Relaxed structures: P-4m2 AlInP2(100) [zincblende (110)] on P63/mmc K3As(0001)

5 cells of AlInP2(100) on 4 of K3As(0001), with [001] along [11-20]; the film is strained by +1.2% and −0.3% in the plane and −0.3% along its normal. The learned potential PET-MAD placed the film on the substrate, for up to three pairs of terminations. DFT then relaxed up to 6 Å on each side of the interface, with the rest of the substrate held and the rest of the film rigid, and the same atoms of each slab alone.

The interface (25 Al, 20 As, 25 In, 60 K and 50 P atoms), relaxed in r2SCAN+rVV10:
180
Lattice="5.7547 0 0 0 19.9351 0 0 0 57.6" pbc="T T F"
K 0.006 3.327 6.756
K 2.884 8.311 6.756
K 0.006 13.295 6.756
K 2.884 18.279 6.756
K 0.006 0.001 8.514
As 2.871 1.655 8.509
K 2.884 4.985 8.514
As 5.748 6.639 8.509
K 0.006 9.969 8.514
As 2.871 11.622 8.509
K 2.884 14.953 8.514
As 5.748 16.606 8.509
K 5.753 3.322 10.254
K 2.876 8.306 10.254
K 5.753 13.289 10.254
K 2.876 18.273 10.254
K 2.877 1.661 11.939
K 0 6.645 11.939
K 2.877 11.629 11.939
K 0 16.613 11.939
K 0 0 13.648
As 0 3.322 13.648
K 2.877 4.984 13.648
As 2.877 8.306 13.648
K 0 9.968 13.648
As 0 13.29 13.648
K 2.877 14.951 13.648
As 2.877 18.274 13.648
K 2.877 1.661 15.357
K 0 6.645 15.357
K 2.877 11.629 15.357
K 0 16.613 15.357
K 0 3.322 17.023
K 2.877 8.306 17.023
K 0 13.29 17.023
K 2.877 18.274 17.023
K 0 0 18.733
As 2.877 1.661 18.733
K 2.877 4.984 18.733
As 0 6.645 18.733
K 0 9.968 18.733
As 2.877 11.629 18.733
K 2.877 14.951 18.733
As 0 16.613 18.733
K 0 3.322 20.442
K 2.877 8.306 20.442
K 0 13.29 20.442
K 2.877 18.274 20.442
K 2.877 1.661 22.109
K 0 6.645 22.109
K 2.877 11.629 22.109
K 0 16.613 22.109
K 0 0 23.817
As 0 3.322 23.817
K 2.877 4.984 23.817
As 2.877 8.306 23.817
K 0 9.968 23.817
As 0 13.29 23.817
K 2.877 14.951 23.817
As 2.877 18.274 23.817
K 2.877 1.661 25.527
K 0 6.645 25.527
K 2.877 11.629 25.527
K 0 16.613 25.527
K 5.602 13.482 27.156
K 2.824 7.995 27.316
K 5.519 3.353 27.431
K 3.037 18.197 27.559
As 0.022 16.413 28.539
As 5.387 6.505 28.654
K 0.477 9.936 29.299
K 2.815 15.175 29.472
As 3.445 1.499 29.561
K 2.366 5.105 29.586
As 3.249 11.79 29.596
K 0.498 19.771 29.73
K 0.16 13.237 30.441
K 5.054 4.071 31.076
K 4.643 8.119 31.289
K 5.269 16.863 31.494
In 3.145 0.862 32.136
In 2.93 12.391 32.25
P 1.065 10.649 32.603
P 1.394 2.647 32.7
P 1.335 6.667 32.703
P 1.521 14.605 32.73
P 1.528 18.807 32.691
In 2.542 4.64 33.445
In 2.605 16.715 33.372
In 2.382 8.794 33.459
P 4.511 0.718 34.477
P 4.428 12.675 34.483
Al 0.152 14.565 34.642
Al 0.182 2.583 34.7
Al 0.077 6.684 34.73
P 4.527 8.706 34.739
Al 0.035 10.771 34.702
P 4.707 16.681 34.727
Al 0.214 18.789 34.655
P 4.636 4.644 34.756
In 3.069 0.693 36.587
In 3.018 12.691 36.617
P 1.443 2.659 36.724
In 2.977 4.668 36.746
P 1.416 6.684 36.711
P 1.4 10.709 36.683
P 1.414 14.652 36.691
In 3.008 16.656 36.703
P 1.449 18.672 36.704
In 2.948 8.7 36.77
P 4.565 0.706 38.686
Al 0.119 2.702 38.686
P 4.565 4.693 38.686
Al 0.119 6.689 38.686
P 4.565 8.68 38.686
Al 0.119 10.676 38.686
P 4.565 12.667 38.686
Al 0.119 14.663 38.686
P 4.565 16.654 38.686
Al 0.119 18.65 38.686
In 2.996 0.714 40.68
P 1.429 2.711 40.679
In 2.996 4.701 40.68
P 1.429 6.697 40.679
In 2.996 8.688 40.68
P 1.429 10.684 40.679
In 2.996 12.675 40.68
P 1.429 14.671 40.679
In 2.996 16.662 40.68
P 1.429 18.659 40.679
P 4.565 0.706 42.672
Al 0.119 2.702 42.672
P 4.565 4.693 42.672
Al 0.119 6.689 42.672
P 4.565 8.68 42.672
Al 0.119 10.676 42.672
P 4.565 12.667 42.672
Al 0.119 14.663 42.672
P 4.565 16.654 42.672
Al 0.119 18.65 42.672
In 2.996 0.714 44.666
P 1.429 2.711 44.666
In 2.996 4.701 44.666
P 1.429 6.697 44.666
In 2.996 8.688 44.666
P 1.429 10.684 44.666
In 2.996 12.675 44.666
P 1.429 14.671 44.666
In 2.996 16.662 44.666
P 1.429 18.659 44.666
Al 0.102 2.713 46.63
Al 0.102 6.701 46.63
Al 0.102 10.688 46.63
Al 0.102 14.675 46.63
Al 0.102 18.662 46.63
P 4.538 0.72 46.687
P 4.538 4.707 46.687
P 4.538 8.694 46.687
P 4.538 12.681 46.687
P 4.538 16.668 46.687
P 1.452 2.711 48.602
P 1.452 6.698 48.602
P 1.452 10.685 48.602
P 1.452 14.672 48.602
P 1.452 18.659 48.602
In 3.011 0.717 48.763
In 3.011 4.704 48.763
In 3.011 8.691 48.763
In 3.011 12.678 48.763
In 3.011 16.665 48.763
Al 5.499 2.715 50.203
Al 5.499 6.702 50.203
Al 5.499 10.689 50.203
Al 5.499 14.676 50.203
Al 5.499 18.663 50.203
P 4.462 0.719 50.872
P 4.462 4.706 50.872
P 4.462 8.693 50.872
P 4.462 12.68 50.872
P 4.462 16.667 50.872

The strained slab of P-4m2 AlInP2(100) [zincblende (110)] alone (25 Al, 25 In and 50 P atoms), relaxed in r2SCAN+rVV10:
100
Lattice="5.7547 0 0 0 19.9351 0 0 0 32" pbc="T T F"
P 1.259 2.702 6.845
P 1.26 6.689 6.845
P 1.26 10.676 6.844
P 1.259 14.663 6.844
P 1.26 18.65 6.844
In 2.607 0.708 7.416
In 2.607 4.695 7.416
In 2.607 8.683 7.416
In 2.607 12.67 7.415
In 2.607 16.656 7.415
Al 0.133 2.702 8.921
Al 0.133 6.689 8.921
Al 0.133 10.676 8.921
Al 0.133 14.663 8.921
Al 0.133 18.65 8.921
P 4.57 0.708 8.965
P 4.57 4.696 8.965
P 4.57 8.683 8.965
P 4.57 12.67 8.964
P 4.57 16.657 8.965
In 2.998 0.709 10.99
P 1.42 2.702 10.963
In 2.998 4.696 10.99
P 1.42 6.689 10.963
In 2.998 8.683 10.99
P 1.42 10.677 10.963
In 2.998 12.67 10.99
P 1.42 14.663 10.963
In 2.998 16.657 10.99
P 1.42 18.65 10.963
P 4.578 0.706 12.965
Al 0.132 2.701 12.966
P 4.578 4.693 12.965
Al 0.132 6.689 12.966
P 4.578 8.68 12.965
Al 0.132 10.675 12.966
P 4.578 12.667 12.965
Al 0.132 14.662 12.966
P 4.578 16.654 12.965
Al 0.132 18.65 12.966
In 3.009 0.714 14.959
P 1.441 2.71 14.959
In 3.009 4.701 14.959
P 1.441 6.697 14.959
In 3.009 8.688 14.959
P 1.441 10.684 14.959
In 3.009 12.675 14.959
P 1.441 14.671 14.959
In 3.009 16.662 14.959
P 1.441 18.658 14.959
P 4.578 0.706 16.952
Al 0.132 2.701 16.952
P 4.578 4.693 16.952
Al 0.132 6.689 16.952
P 4.578 8.68 16.952
Al 0.132 10.675 16.952
P 4.578 12.667 16.952
Al 0.132 14.662 16.952
P 4.578 16.654 16.952
Al 0.132 18.65 16.952
In 3.009 0.714 18.946
P 1.441 2.71 18.945
In 3.009 4.701 18.946
P 1.441 6.697 18.945
In 3.009 8.688 18.946
P 1.441 10.684 18.945
In 3.009 12.675 18.946
P 1.441 14.671 18.945
In 3.009 16.662 18.946
P 1.441 18.658 18.945
Al 0.114 2.713 20.909
Al 0.114 6.7 20.909
Al 0.114 10.687 20.909
Al 0.114 14.674 20.909
Al 0.114 18.661 20.909
P 4.551 0.719 20.966
P 4.551 4.706 20.966
P 4.551 8.693 20.966
P 4.551 12.68 20.966
P 4.551 16.667 20.966
P 1.464 2.711 22.882
P 1.464 6.698 22.882
P 1.464 10.685 22.882
P 1.464 14.672 22.882
P 1.464 18.659 22.882
In 3.023 0.717 23.043
In 3.023 4.704 23.043
In 3.023 8.691 23.043
In 3.023 12.678 23.043
In 3.023 16.665 23.043
Al 5.511 2.714 24.483
Al 5.511 6.701 24.483
Al 5.511 10.688 24.483
Al 5.511 14.675 24.483
Al 5.511 18.662 24.483
P 4.475 0.718 25.152
P 4.475 4.705 25.152
P 4.475 8.692 25.152
P 4.475 12.679 25.152
P 4.475 16.666 25.152

The interface (25 Al, 20 As, 25 In, 60 K and 50 P atoms), relaxed in r2SCAN+rVV10:
180
Lattice="5.7547 0 0 0 19.9351 0 0 0 57.6" pbc="T T F"
K 0.006 3.327 6.521
K 2.884 8.311 6.521
K 0.006 13.295 6.521
K 2.884 18.279 6.521
K 0.006 0.001 8.279
As 2.871 1.655 8.274
K 2.884 4.985 8.279
As 5.748 6.639 8.274
K 0.006 9.969 8.279
As 2.871 11.622 8.274
K 2.884 14.953 8.279
As 5.748 16.606 8.274
K 5.753 3.322 10.019
K 2.876 8.306 10.019
K 5.753 13.289 10.019
K 2.876 18.273 10.019
K 2.877 1.661 11.704
K 0 6.645 11.704
K 2.877 11.629 11.704
K 0 16.613 11.704
K 0 0 13.413
As 0 3.322 13.413
K 2.877 4.984 13.413
As 2.877 8.306 13.413
K 0 9.968 13.413
As 0 13.29 13.413
K 2.877 14.951 13.413
As 2.877 18.274 13.413
K 2.877 1.661 15.122
K 0 6.645 15.122
K 2.877 11.629 15.122
K 0 16.613 15.122
K 0 3.322 16.789
K 2.877 8.306 16.789
K 0 13.29 16.789
K 2.877 18.274 16.789
K 0 0 18.498
As 2.877 1.661 18.498
K 2.877 4.984 18.498
As 0 6.645 18.498
K 0 9.968 18.498
As 2.877 11.629 18.498
K 2.877 14.951 18.498
As 0 16.613 18.498
K 0 3.322 20.207
K 2.877 8.306 20.207
K 0 13.29 20.207
K 2.877 18.274 20.207
K 2.877 1.661 21.874
K 0 6.645 21.874
K 2.877 11.629 21.874
K 0 16.613 21.874
K 0 0 23.583
As 0 3.322 23.583
K 2.877 4.984 23.583
As 2.877 8.306 23.583
K 0 9.968 23.583
As 0 13.29 23.583
K 2.877 14.951 23.583
As 2.877 18.274 23.583
K 2.877 1.661 25.292
K 0 6.645 25.292
K 2.877 11.629 25.292
K 0 16.613 25.292
K 2.848 8.355 27.012
K 2.796 18.218 27.088
K 0.022 3.308 27.163
K 0.049 13.321 27.341
As 2.452 1.491 28.515
As 2.753 11.499 28.475
As 0.178 6.694 28.611
As 0.131 16.644 28.597
K 3.139 4.894 28.941
K 5.583 10.011 29.128
K 5.241 0.077 29.201
K 3.146 14.899 29.432
K 2.789 7.976 30.589
K 1.993 18.357 30.769
K 1.687 2.857 31.335
K 2.142 12.008 31.544
P 4.471 1.945 32.718
P 4.397 5.917 32.657
P 4.489 9.911 32.699
P 4.493 13.922 32.665
P 4.525 17.922 32.682
Al 5.524 15.905 33.327
Al 5.425 7.883 33.412
Al 5.389 19.909 33.569
Al 5.21 3.971 33.681
Al 5.231 11.928 33.704
In 3.064 17.908 34.842
In 3.03 1.974 34.902
In 3 5.92 34.854
In 3.014 9.918 34.868
In 3.055 13.919 34.853
P 1.385 3.945 34.997
P 1.409 7.92 34.981
P 1.424 11.927 34.996
P 1.452 15.915 34.963
P 1.456 19.898 35.017
P 4.547 1.944 36.949
P 4.521 5.945 36.927
P 4.534 9.92 36.928
P 4.547 13.928 36.931
P 4.542 17.893 36.929
Al 0.087 3.953 36.987
Al 0.094 7.927 36.979
Al 0.095 11.922 36.974
Al 0.12 15.914 36.961
Al 0.105 19.883 36.982
In 2.99 1.952 38.954
P 1.423 3.948 38.953
In 2.99 5.939 38.954
P 1.423 7.935 38.953
In 2.99 9.926 38.954
P 1.423 11.922 38.953
In 2.99 13.913 38.954
P 1.423 15.909 38.953
In 2.99 17.9 38.954
P 1.423 19.896 38.953
P 4.559 1.944 40.947
Al 0.113 3.939 40.947
P 4.559 5.931 40.947
Al 0.113 7.926 40.947
P 4.559 9.918 40.947
Al 0.113 11.913 40.947
P 4.559 13.905 40.947
Al 0.113 15.9 40.947
P 4.559 17.892 40.947
Al 0.113 19.888 40.947
In 2.99 1.952 42.94
P 1.423 3.948 42.94
In 2.99 5.939 42.94
P 1.423 7.935 42.94
In 2.99 9.926 42.94
P 1.423 11.922 42.94
In 2.99 13.913 42.94
P 1.423 15.909 42.94
In 2.99 17.9 42.94
P 1.423 19.896 42.94
P 4.559 1.944 44.933
Al 0.113 3.939 44.933
P 4.559 5.931 44.933
Al 0.113 7.926 44.933
P 4.559 9.918 44.933
Al 0.113 11.913 44.933
P 4.559 13.905 44.933
Al 0.113 15.9 44.933
P 4.559 17.892 44.933
Al 0.113 19.888 44.933
In 2.974 1.948 46.893
P 1.393 3.942 46.94
In 2.974 5.935 46.893
P 1.393 7.928 46.94
In 2.974 9.922 46.893
P 1.393 11.915 46.94
In 2.974 13.909 46.893
P 1.393 15.902 46.94
In 2.974 17.896 46.893
P 1.393 19.89 46.94
P 4.535 1.946 48.93
P 4.535 5.933 48.93
P 4.535 9.92 48.93
P 4.535 13.907 48.93
P 4.535 17.894 48.93
Al 0.09 3.94 48.974
Al 0.09 7.927 48.974
Al 0.09 11.914 48.974
Al 0.09 15.901 48.974
Al 0.09 19.888 48.974
In 2.566 1.947 50.467
In 2.566 5.934 50.467
In 2.566 9.921 50.467
In 2.566 13.908 50.467
In 2.566 17.895 50.467
P 1.23 3.94 51.05
P 1.23 7.927 51.05
P 1.23 11.914 51.05
P 1.23 15.901 51.05
P 1.23 19.888 51.05

The strained slab of P-4m2 AlInP2(100) [zincblende (110)] alone (25 Al, 25 In and 50 P atoms), relaxed in r2SCAN+rVV10:
100
Lattice="5.7547 0 0 0 19.9351 0 0 0 32" pbc="T T F"
P 4.425 1.959 6.849
P 4.425 5.946 6.85
P 4.423 9.934 6.849
P 4.423 13.919 6.849
P 4.425 17.907 6.849
Al 5.46 3.955 7.519
Al 5.459 7.942 7.518
Al 5.46 11.93 7.519
Al 5.459 15.916 7.517
Al 5.46 19.903 7.518
In 2.972 1.956 8.958
In 2.97 5.945 8.957
In 2.97 9.931 8.959
In 2.97 13.918 8.958
In 2.971 17.906 8.958
P 1.413 3.952 9.119
P 1.411 7.939 9.119
P 1.411 11.926 9.121
P 1.411 15.913 9.119
P 1.412 19.899 9.12
P 4.498 1.958 11.035
P 4.498 5.947 11.034
P 4.499 9.934 11.035
P 4.498 13.921 11.035
P 4.498 17.907 11.035
Al 0.061 3.953 11.09
Al 0.061 7.941 11.089
Al 0.06 11.928 11.09
Al 0.06 15.914 11.091
Al 0.061 19.9 11.09
In 2.957 1.954 13.055
P 1.389 3.95 13.054
In 2.957 5.941 13.055
P 1.389 7.937 13.054
In 2.957 9.928 13.055
P 1.389 11.924 13.054
In 2.957 13.915 13.055
P 1.389 15.911 13.054
In 2.957 17.902 13.055
P 1.389 19.898 13.054
P 4.526 1.946 15.048
Al 0.08 3.942 15.048
P 4.526 5.933 15.048
Al 0.08 7.929 15.048
P 4.526 9.92 15.048
Al 0.08 11.916 15.048
P 4.526 13.907 15.048
Al 0.08 15.903 15.048
P 4.526 17.894 15.048
Al 0.08 19.89 15.048
In 2.957 1.954 17.042
P 1.389 3.95 17.041
In 2.957 5.941 17.042
P 1.389 7.937 17.041
In 2.957 9.928 17.042
P 1.389 11.924 17.041
In 2.957 13.915 17.042
P 1.389 15.911 17.041
In 2.957 17.902 17.042
P 1.389 19.898 17.041
P 4.526 1.946 19.034
Al 0.08 3.942 19.034
P 4.526 5.933 19.034
Al 0.08 7.929 19.034
P 4.526 9.92 19.034
Al 0.08 11.916 19.034
P 4.526 13.907 19.034
Al 0.08 15.903 19.034
P 4.526 17.894 19.034
Al 0.08 19.89 19.034
In 2.94 1.95 20.994
P 1.36 3.944 21.041
In 2.94 5.937 20.994
P 1.36 7.931 21.041
In 2.94 9.924 20.994
P 1.36 11.918 21.041
In 2.94 13.911 20.994
P 1.36 15.905 21.041
In 2.94 17.898 20.994
P 1.36 19.892 21.041
P 4.502 1.948 23.031
P 4.502 5.936 23.031
P 4.502 9.922 23.031
P 4.502 13.909 23.031
P 4.502 17.896 23.031
Al 0.056 3.942 23.075
Al 0.056 7.929 23.075
Al 0.056 11.917 23.075
Al 0.056 15.904 23.075
Al 0.056 19.891 23.075
In 2.533 1.949 24.568
In 2.533 5.936 24.568
In 2.533 9.923 24.568
In 2.533 13.91 24.568
In 2.533 17.897 24.568
P 1.197 3.942 25.151
P 1.197 7.929 25.151
P 1.197 11.916 25.151
P 1.197 15.903 25.151
P 1.197 19.89 25.151
